Relaxed structures: R-3m NaTmS2(10-14) on I41/a SrZnF4(001)

2 cells of NaTmS2(10-14) on 2 of SrZnF4(001), with [1-210] along [110]; the film is strained by −1.5% and −3.4% in the plane and +1.6% along its normal. The learned potential PET-MAD placed the film on the substrate, for up to three pairs of terminations. DFT then relaxed up to 6 Å on each side of the interface, with the rest of the substrate held and the rest of the film rigid, and the same atoms of each slab alone.

The interface (56 F, 14 Na, 28 S, 14 Sr, 14 Tm and 14 Zn atoms), relaxed in r2SCAN+rVV10:
140
Lattice="5.4266 5.4266 0 -5.4266 5.4266 0 0 0 51.84" pbc="T T F"
F -1.057 1.279 6.607
F 1.059 4.148 6.608
F -1.057 6.706 6.607
F 1.059 9.575 6.608
Zn -0.002 5.426 7.505
Zn 5.425 5.426 7.505
Sr 2.713 2.712 7.561
Sr 2.713 8.139 7.561
F -1.367 4.487 8.513
F 4.059 4.487 8.513
F -4.049 6.354 8.505
F 1.378 6.354 8.505
F -1.389 1.826 9.474
F 1.401 3.589 9.479
F -1.389 7.252 9.474
F 1.401 9.016 9.479
Zn 0 2.714 10.45
Sr -2.714 5.425 10.435
Sr 2.713 5.425 10.435
Zn 0 8.14 10.45
F 0.899 1.335 11.436
F -0.897 4.092 11.437
F 0.899 6.761 11.436
F -0.897 9.519 11.437
F -3.623 4.079 12.337
F 1.803 4.079 12.337
F -1.803 6.774 12.337
F 3.623 6.774 12.337
Sr 0 0 13.339
Zn -2.713 2.713 13.339
Zn 2.713 2.713 13.339
Sr 0 5.427 13.339
F 1.348 1.803 14.342
F -1.348 3.623 14.342
F 1.348 7.23 14.342
F -1.348 9.05 14.342
F -4.079 4.517 15.224
F 1.348 4.517 15.224
F -1.348 6.337 15.224
F 4.079 6.337 15.224
Sr 0 2.713 16.227
Zn -2.713 5.427 16.227
Zn 2.713 5.427 16.227
Sr 0 8.14 16.227
F -1.803 4.061 17.229
F 3.623 4.061 17.229
F -3.623 6.792 17.229
F 1.803 6.792 17.229
F -0.91 1.366 18.112
F 0.91 4.061 18.112
F -0.91 6.792 18.112
F 0.91 9.488 18.112
Zn 0 0 19.114
Sr -2.713 2.713 19.114
Sr 2.713 2.713 19.114
Zn 0 5.427 19.114
F -1.366 4.517 20.117
F 4.061 4.517 20.117
F -4.061 6.337 20.117
F 1.366 6.337 20.117
F -1.345 1.773 20.962
F 1.366 3.586 21.036
F -1.327 7.243 20.995
F 1.427 9.056 21.042
Zn -0.051 2.697 22.014
Sr 2.694 5.399 21.999
Sr -2.68 5.484 22.023
Zn 0.028 8.149 22.001
F -0.778 4.229 22.936
F -0.804 9.626 22.897
F 0.955 6.804 23.015
F 1.008 1.454 23.053
F 3.791 6.914 23.675
F -3.571 4.063 23.933
F -1.709 6.989 23.91
F 1.987 4.122 24.114
Sr -0.001 0.054 24.756
Zn -2.616 2.701 24.861
Sr 0.018 5.506 24.887
Zn -2.632 8.143 25.193
F -1.058 3.477 25.668
F 1.912 6.703 25.738
F -0.607 8.708 25.73
F -3.308 6.143 25.78
S 2.153 3.343 27.388
S -0.556 0.589 27.73
Na -0.645 3.326 27.848
Tm -3.364 6.113 27.913
Na 2.146 6.134 27.871
Tm -0.614 8.823 27.886
S -3.404 3.477 28.023
S -0.673 6.139 27.983
S -3.338 6.132 30.617
S -0.649 8.811 30.596
Na -0.681 0.725 30.659
Tm -3.4 3.455 30.7
Tm -0.675 6.152 30.692
Na 2.031 3.45 30.755
S -0.73 3.491 30.815
S 1.985 6.209 30.816
S -3.389 3.467 33.405
S -0.675 6.181 33.405
Tm -0.737 3.491 33.524
Na -3.451 6.203 33.523
Tm 1.976 6.204 33.524
Na -0.738 8.916 33.523
S 1.912 3.512 33.642
S 4.625 6.225 33.642
S -0.728 3.519 36.23
S 1.986 6.233 36.23
Tm -0.789 0.83 36.348
Na -3.503 3.541 36.348
Tm 1.924 3.543 36.348
Na -0.79 6.255 36.348
S -3.567 6.277 36.466
S -0.854 8.99 36.466
S -0.78 0.858 39.054
S 1.934 3.571 39.054
Na -0.842 3.594 39.173
Tm -3.555 6.308 39.173
Na 1.871 6.307 39.173
Tm -0.842 9.022 39.173
S -0.906 6.329 39.291
S 1.807 9.042 39.291
S -3.568 6.308 41.938
S -0.854 9.021 41.938
Na -0.868 0.896 42.07
Tm -3.608 3.637 42.061
S -0.902 3.642 42.089
Na 1.846 3.609 42.07
Tm -0.895 6.35 42.061
S 1.812 6.356 42.089
Tm -0.824 3.567 44.747
Tm 1.889 6.28 44.747
S -3.538 3.566 44.804
S -0.825 6.279 44.804
Na -3.622 6.362 44.915
Na -0.908 9.075 44.915
S -0.938 0.968 45.095
S 1.775 3.681 45.095

The strained slab of R-3m NaTmS2(10-14) alone (14 Na, 28 S and 14 Tm atoms), relaxed in r2SCAN+rVV10:
56
Lattice="5.4266 5.4266 0 -5.4266 5.4266 0 0 0 30.72" pbc="T T F"
S -0.556 0.598 6.71
S 2.158 3.312 6.709
Na -0.619 3.375 6.829
Na 2.095 6.088 6.828
S -3.435 3.478 6.986
S -0.721 6.191 6.986
Tm -3.406 6.162 7.063
Tm -0.693 8.876 7.063
Na -0.682 0.723 9.668
Tm -3.364 3.408 9.696
Na 2.03 3.437 9.661
S -3.334 6.091 9.66
Tm -0.651 6.121 9.697
S -0.621 8.804 9.66
S -0.718 3.474 9.82
S 1.995 6.187 9.82
S -3.366 3.436 12.415
S -0.653 6.149 12.415
Tm -0.715 3.46 12.533
Na -3.429 6.171 12.533
Tm 1.998 6.173 12.533
Na -0.715 8.885 12.533
S 1.934 3.48 12.651
S 4.647 6.194 12.651
S -0.705 3.488 15.239
S 2.008 6.201 15.239
Tm -0.767 0.798 15.358
Na -3.481 3.51 15.357
Tm 1.946 3.512 15.358
Na -0.768 6.223 15.357
S -3.544 6.246 15.476
S -0.831 8.959 15.476
S -0.757 0.827 18.064
S 1.956 3.54 18.064
Na -0.82 3.562 18.182
Tm -3.532 6.277 18.182
Na 1.894 6.276 18.182
Tm -0.819 8.99 18.182
S -0.883 6.298 18.3
S 1.83 9.011 18.3
S -3.545 6.276 20.947
S -0.832 8.989 20.947
Na -0.845 0.864 21.08
Tm -3.586 3.605 21.07
S -0.879 3.611 21.098
Na 1.868 3.578 21.08
Tm -0.872 6.319 21.07
S 1.834 6.324 21.098
S -3.516 3.534 23.813
Tm -0.801 3.536 23.756
S -0.802 6.248 23.813
Tm 1.912 6.249 23.756
Na -3.599 6.33 23.925
Na -0.886 9.044 23.925
S -0.915 0.936 24.105
S 1.798 3.649 24.105
